Relaxed structures from a DFT study of Cu at the coincidence interface of Ru(0001) with N-terminated wurtzite AlN(000-1)

They can include metastable forms and reference structures, such as a clean host or a free molecule. Learned potentials proposed many of the starting structures, and made any amorphous part.

A slab (Al36CuN36Ru83, net moment 5.8 μB), relaxed in r2SCAN with the first 30 atoms held:
156
Lattice="8.1129 4.684 0 -8.1129 4.684 0 0 0 36.14" pbc="T T F"
N 0.907 1.561 13.848
N -1.787 3.129 13.848
N 3.621 3.129 13.848
N -4.502 4.696 13.848
N 0.906 4.696 13.848
N 6.315 4.696 13.848
N -1.798 6.245 13.848
N 3.611 6.245 13.848
N 0.917 7.813 13.848
Al -2.706 1.585 14.47
Al 2.703 1.585 14.47
Al -5.38 3.128 14.47
Al 0.029 3.128 14.47
Al -2.706 4.672 14.47
Al 2.702 4.672 14.47
Al -0.001 6.269 14.47
Al -2.675 7.812 14.47
Al -0.002 9.356 14.47
Ru -3.597 3.128 16.94
Ru 1.811 3.128 16.94
Ru -0.893 7.812 16.94
Ru 0.455 0.797 16.967
Ru -0.9 3.12 16.967
Ru 4.509 3.12 16.967
Ru -4.939 5.469 16.967
Ru -2.249 5.481 16.967
Ru 0.47 5.468 16.967
Ru 3.16 5.481 16.967
Ru 5.879 5.468 16.967
Ru 1.804 7.804 16.967
N 0.009 0.006 6.501
N -2.696 4.69 6.501
N 2.713 4.69 6.501
N -2.696 1.567 6.647
N 2.713 1.567 6.647
N -5.4 3.129 6.646
N 0.009 3.128 6.647
N 5.417 3.129 6.646
N 0.009 6.251 6.647
Al 0.874 1.505 6.973
Al -1.83 3.191 6.973
Al 3.579 3.191 6.973
Al -4.426 4.69 6.973
Al 0.982 4.69 6.973
Al 6.391 4.69 6.973
Al -1.831 6.189 6.973
Al 3.578 6.189 6.973
Al 0.874 7.875 6.973
N 0.917 1.579 8.921
N -1.787 3.116 8.921
N 3.622 3.117 8.921
N -4.513 4.69 8.921
N 0.896 4.69 8.921
N 6.304 4.69 8.921
N -1.787 6.263 8.921
N 3.621 6.263 8.921
N 0.918 7.801 8.921
Al 0.009 0.005 9.429
Al -2.696 4.689 9.429
Al 2.713 4.689 9.429
Al -2.696 1.568 9.467
Al 2.713 1.568 9.467
Al -5.399 3.129 9.467
Al 0.009 3.129 9.467
Al 5.418 3.129 9.467
Al 0.008 6.252 9.467
N 0.008 0.004 11.363
N -2.697 1.569 11.383
N 2.712 1.569 11.383
N -5.398 3.129 11.383
N 0.011 3.129 11.383
N 5.419 3.129 11.384
N -2.696 4.688 11.363
N 2.712 4.688 11.363
N 0.008 6.253 11.383
Al 0.907 1.562 11.928
Al -1.792 3.131 11.928
Al 3.616 3.131 11.928
Al -4.498 4.693 11.928
Al 0.911 4.693 11.928
Al 6.32 4.693 11.928
Al -1.797 6.246 11.928
Al 3.612 6.246 11.928
Al 0.912 7.815 11.928
Ru -0.892 1.567 19.047
Ru 1.835 1.573 19.038
Ru -4.957 3.887 19.044
Ru -2.26 3.928 19.044
Ru 0.453 3.887 19.039
Ru 3.148 3.927 19.038
Ru 5.861 3.888 19.044
Ru -3.596 6.251 19.047
Ru -0.87 6.256 19.043
Ru 1.812 6.25 19.046
Ru 4.54 6.256 19.043
Ru 0.445 8.611 19.043
Ru 0.466 0.795 21.158
Ru -3.597 3.128 21.161
Ru -0.901 3.128 21.157
Ru 1.812 3.128 21.173
Ru 4.505 3.129 21.158
Ru -4.946 5.463 21.158
Ru -2.24 5.479 21.163
Ru 0.463 5.461 21.158
Ru 3.169 5.477 21.158
Ru 5.872 5.462 21.163
Ru -0.892 7.812 21.161
Ru 1.802 7.812 21.163
Ru -0.893 1.566 23.317
Ru 1.813 1.567 23.307
Ru -4.95 3.906 23.305
Ru -2.249 3.91 23.305
Ru 0.457 3.907 23.306
Ru 3.162 3.91 23.306
Ru 5.868 3.908 23.305
Ru 1.81 6.249 23.318
Ru -3.599 6.251 23.318
Ru -0.893 6.252 23.306
Ru 4.518 6.253 23.306
Ru 0.456 8.592 23.305
Ru 0.461 0.783 25.444
Ru -3.597 3.129 25.444
Ru -0.892 3.132 25.444
Ru 1.811 3.128 25.447
Ru 4.516 3.132 25.445
Ru -4.954 5.469 25.443
Ru 0.455 5.469 25.444
Ru 3.166 5.467 25.444
Ru -0.893 7.813 25.443
Ru -2.247 5.469 25.454
Ru 5.868 5.472 25.453
Ru 1.812 7.811 25.453
Ru -0.883 1.573 27.577
Ru 1.814 1.588 27.555
Ru -4.945 3.905 27.582
Ru -2.249 3.91 27.582
Ru 0.479 3.9 27.554
Ru 3.147 3.9 27.554
Ru 5.876 3.91 27.582
Ru 1.813 6.243 27.577
Ru -3.604 6.257 27.577
Ru -0.894 6.257 27.582
Ru 4.521 6.257 27.582
Ru 0.458 8.589 27.582
Ru 0.461 0.766 29.62
Ru -3.596 3.13 29.62
Ru -0.909 3.14 29.62
Ru 4.535 3.14 29.62
Ru -4.949 5.454 29.62
Ru -2.249 5.476 29.626
Ru 0.445 5.479 29.62
Ru 3.183 5.482 29.62
Ru 5.877 5.475 29.626
Ru -0.891 7.813 29.62
Ru 1.813 7.806 29.625
Cu 1.813 3.129 29.723

A slab (Al36CuN36Ru83, net moment 4.8 μB), relaxed in r2SCAN with the first 30 atoms held:
156
Lattice="8.1129 4.684 0 -8.1129 4.684 0 0 0 36.14" pbc="T T F"
N 0.907 1.561 13.848
N -1.787 3.129 13.848
N 3.621 3.129 13.848
N -4.502 4.696 13.848
N 0.906 4.696 13.848
N 6.315 4.696 13.848
N -1.798 6.245 13.848
N 3.611 6.245 13.848
N 0.917 7.813 13.848
Al -2.706 1.585 14.47
Al 2.703 1.585 14.47
Al -5.38 3.128 14.47
Al 0.029 3.128 14.47
Al -2.706 4.672 14.47
Al 2.702 4.672 14.47
Al -0.001 6.269 14.47
Al -2.675 7.812 14.47
Al -0.002 9.356 14.47
Ru -3.597 3.128 16.94
Ru 1.811 3.128 16.94
Ru -0.893 7.812 16.94
Ru 0.455 0.797 16.967
Ru -0.9 3.12 16.967
Ru 4.509 3.12 16.967
Ru -4.939 5.469 16.967
Ru -2.249 5.481 16.967
Ru 0.47 5.468 16.967
Ru 3.16 5.481 16.967
Ru 5.879 5.468 16.967
Ru 1.804 7.804 16.967
Cu 1.763 3.043 5.284
N 2.688 4.647 6.443
N 2.665 1.647 6.46
N 0.101 3.127 6.46
N -2.69 4.701 6.502
N 0.01 0.009 6.561
N -2.686 1.575 6.615
N -5.398 3.141 6.615
N 5.42 3.137 6.68
N 0.015 6.258 6.68
Al -1.737 3.193 6.867
Al -4.472 4.772 6.867
Al 3.578 6.188 6.929
Al 0.879 1.514 7.044
Al 6.39 4.697 7.001
Al -1.824 6.201 6.987
Al 0.88 7.878 7.001
Al 3.594 3.147 7.052
Al 0.936 4.681 7.052
N -1.774 3.115 8.864
N -4.521 4.701 8.864
N 6.301 4.69 8.939
N -1.787 6.264 8.93
N 3.614 6.251 8.88
N 0.919 7.797 8.939
N 0.91 1.568 8.965
N 3.618 3.131 8.959
N 0.91 4.695 8.959
Al -2.694 1.58 9.441
Al -5.39 3.137 9.441
Al -8.106 4.687 9.447
Al -2.704 4.675 9.38
Al 0.006 3.122 9.466
Al 5.419 3.13 9.485
Al 2.717 4.697 9.474
Al -5.405 6.246 9.466
Al 0.009 6.253 9.485
N -2.699 4.684 11.341
N -2.699 1.574 11.368
N -5.392 3.129 11.368
N 0.006 3.13 11.387
N -8.108 4.683 11.378
N 2.715 4.694 11.387
N -5.397 6.25 11.387
N 0.006 6.253 11.395
N -2.693 7.812 11.395
Al 0.907 1.561 11.921
Al -1.795 3.134 11.922
Al 3.618 3.128 11.93
Al -4.494 4.692 11.922
Al 0.907 4.693 11.93
Al 6.317 4.696 11.926
Al -1.801 6.24 11.923
Al 3.616 6.254 11.931
Al 0.916 7.814 11.926
Ru -0.892 1.567 19.046
Ru 1.835 1.573 19.038
Ru -4.957 3.887 19.044
Ru -2.26 3.928 19.044
Ru 0.454 3.886 19.038
Ru 3.147 3.927 19.038
Ru 5.861 3.888 19.044
Ru -3.596 6.251 19.046
Ru -0.87 6.255 19.043
Ru 1.812 6.251 19.046
Ru 4.54 6.255 19.043
Ru 0.445 8.611 19.044
Ru 0.467 0.795 21.159
Ru -3.597 3.129 21.159
Ru -0.9 3.129 21.158
Ru 1.812 3.128 21.175
Ru 4.505 3.13 21.159
Ru -4.946 5.463 21.159
Ru -2.24 5.479 21.164
Ru 0.464 5.462 21.159
Ru 3.169 5.477 21.159
Ru 5.873 5.463 21.164
Ru -0.892 7.812 21.159
Ru 1.803 7.812 21.163
Ru -0.892 1.567 23.319
Ru 1.813 1.567 23.305
Ru -4.949 3.906 23.304
Ru -2.249 3.909 23.304
Ru 0.457 3.908 23.305
Ru 3.162 3.91 23.305
Ru 5.869 3.907 23.305
Ru 1.811 6.249 23.32
Ru -3.598 6.251 23.32
Ru -0.892 6.253 23.305
Ru 4.518 6.253 23.305
Ru 0.456 8.593 23.304
Ru 0.47 0.788 25.444
Ru -3.597 3.129 25.438
Ru -0.883 3.136 25.444
Ru 4.508 3.136 25.445
Ru -4.961 5.475 25.443
Ru 0.456 5.46 25.444
Ru 3.166 5.457 25.444
Ru 5.87 5.473 25.45
Ru -0.893 7.813 25.437
Ru 1.811 3.129 25.45
Ru -2.247 5.469 25.45
Ru 1.812 7.811 25.45
Ru -0.876 1.577 27.57
Ru 1.814 1.61 27.588
Ru -4.946 3.9 27.574
Ru -2.252 3.915 27.574
Ru 0.498 3.889 27.587
Ru 3.128 3.889 27.589
Ru 5.882 3.915 27.574
Ru 1.814 6.236 27.569
Ru -3.609 6.261 27.569
Ru -0.899 6.258 27.574
Ru 4.527 6.26 27.574
Ru 0.46 8.584 27.574
Ru 0.461 0.745 29.601
Ru -3.596 3.13 29.612
Ru -0.928 3.15 29.601
Ru 4.555 3.151 29.601
Ru -4.948 5.432 29.601
Ru -2.253 5.478 29.621
Ru 0.427 5.491 29.601
Ru 3.203 5.493 29.602
Ru 5.882 5.479 29.622
Ru -0.89 7.813 29.612
Ru 1.814 7.8 29.621

A slab (Al36CuN36Ru83, net moment 5.8 μB), relaxed in r2SCAN with the first 30 atoms held:
156
Lattice="8.1129 4.684 0 -8.1129 4.684 0 0 0 36.14" pbc="T T F"
N 0.907 1.561 13.848
N -1.787 3.129 13.848
N 3.621 3.129 13.848
N -4.502 4.696 13.848
N 0.906 4.696 13.848
N 6.315 4.696 13.848
N -1.798 6.245 13.848
N 3.611 6.245 13.848
N 0.917 7.813 13.848
Al -2.706 1.585 14.47
Al 2.703 1.585 14.47
Al -5.38 3.128 14.47
Al 0.029 3.128 14.47
Al -2.706 4.672 14.47
Al 2.702 4.672 14.47
Al -0.001 6.269 14.47
Al -2.675 7.812 14.47
Al -0.002 9.356 14.47
Ru -3.597 3.128 16.94
Ru 1.811 3.128 16.94
Ru -0.893 7.812 16.94
Ru 0.455 0.797 16.967
Ru -0.9 3.12 16.967
Ru 4.509 3.12 16.967
Ru -4.939 5.469 16.967
Ru -2.249 5.481 16.967
Ru 0.47 5.468 16.967
Ru 3.16 5.481 16.967
Ru 5.879 5.468 16.967
Ru 1.804 7.804 16.967
N 0.01 0.006 6.502
N -2.695 4.69 6.502
N 2.713 4.69 6.502
N -2.695 1.567 6.648
N 2.714 1.567 6.648
N -5.399 3.129 6.646
N 0.009 3.129 6.647
N 5.418 3.129 6.645
N 0.009 6.251 6.648
Al 0.875 1.505 6.974
Al -1.829 3.191 6.974
Al 3.579 3.191 6.973
Al -4.426 4.69 6.973
Al 0.983 4.69 6.973
Al 6.392 4.69 6.973
Al -1.83 6.189 6.974
Al 3.579 6.189 6.974
Al 0.875 7.875 6.973
N 0.917 1.579 8.921
N -1.786 3.117 8.921
N 3.623 3.117 8.921
N -4.512 4.69 8.921
N 0.897 4.69 8.921
N 6.305 4.69 8.921
N -1.787 6.263 8.921
N 3.622 6.263 8.921
N 0.918 7.801 8.921
Al 0.009 0.005 9.429
Al -2.695 4.689 9.43
Al 2.713 4.69 9.429
Al -2.695 1.568 9.466
Al 2.713 1.568 9.466
Al -5.399 3.129 9.467
Al 0.01 3.129 9.467
Al 5.419 3.129 9.468
Al 0.009 6.252 9.466
N 0.008 0.004 11.364
N -2.696 1.569 11.383
N 2.712 1.569 11.382
N -5.398 3.129 11.383
N 0.011 3.129 11.383
N 5.42 3.129 11.384
N -2.696 4.688 11.364
N 2.712 4.688 11.364
N 0.008 6.253 11.383
Al 0.908 1.563 11.927
Al -1.792 3.13 11.928
Al 3.617 3.131 11.927
Al -4.498 4.693 11.927
Al 0.911 4.693 11.928
Al 6.32 4.693 11.928
Al -1.796 6.247 11.928
Al 3.612 6.247 11.927
Al 0.912 7.814 11.927
Ru 1.835 1.571 19.039
Ru -4.955 3.887 19.044
Ru -2.259 3.928 19.039
Ru 0.452 3.887 19.04
Ru 3.148 3.927 19.044
Ru 5.86 3.887 19.04
Ru -3.596 6.251 19.048
Ru -0.869 6.257 19.044
Ru 1.813 6.251 19.048
Ru 4.54 6.256 19.039
Ru 0.444 8.613 19.04
Ru -0.892 1.567 19.05
Ru 0.467 0.794 21.161
Ru -3.595 3.127 21.168
Ru -0.902 3.131 21.161
Ru 1.81 3.128 21.169
Ru 4.507 3.131 21.16
Ru -4.947 5.461 21.16
Ru -2.237 5.477 21.161
Ru 0.461 5.461 21.16
Ru 3.171 5.478 21.161
Ru 5.87 5.461 21.161
Ru -0.892 7.815 21.169
Ru 1.802 7.815 21.16
Ru -0.893 1.567 23.319
Ru 1.815 1.564 23.308
Ru -4.95 3.908 23.309
Ru -2.244 3.913 23.307
Ru 0.456 3.911 23.308
Ru 3.162 3.91 23.309
Ru 5.863 3.907 23.307
Ru 4.514 6.248 23.308
Ru -3.598 6.25 23.302
Ru -0.892 6.252 23.31
Ru 1.811 6.251 23.302
Ru 0.462 8.594 23.308
Ru 0.453 0.789 25.421
Ru -3.596 3.129 25.449
Ru -0.89 3.122 25.421
Ru 1.811 3.128 25.449
Ru 4.515 3.128 25.446
Ru -4.947 5.469 25.446
Ru -2.244 5.473 25.446
Ru 0.458 5.476 25.445
Ru 3.161 5.467 25.446
Ru 5.873 5.475 25.42
Ru -0.892 7.814 25.449
Ru 1.817 7.812 25.446
Cu -0.89 1.569 27.544
Ru 1.818 1.571 27.581
Ru -4.953 3.914 27.585
Ru -2.247 3.912 27.58
Ru 0.467 3.911 27.58
Ru 3.172 3.914 27.586
Ru 5.872 3.907 27.579
Ru -0.89 6.245 27.585
Ru -3.595 6.253 27.587
Ru 1.814 6.253 27.587
Ru 4.517 6.256 27.58
Ru 0.46 8.591 27.58
Ru 0.479 0.779 29.629
Ru -3.6 3.132 29.608
Ru -0.891 3.149 29.628
Ru 1.819 3.133 29.609
Ru 4.525 3.16 29.635
Ru -4.975 5.463 29.636
Ru -2.219 5.452 29.636
Ru 0.441 5.451 29.635
Ru 3.197 5.464 29.635
Ru 5.856 5.464 29.628
Ru -0.891 7.809 29.608
Ru 1.807 7.845 29.635
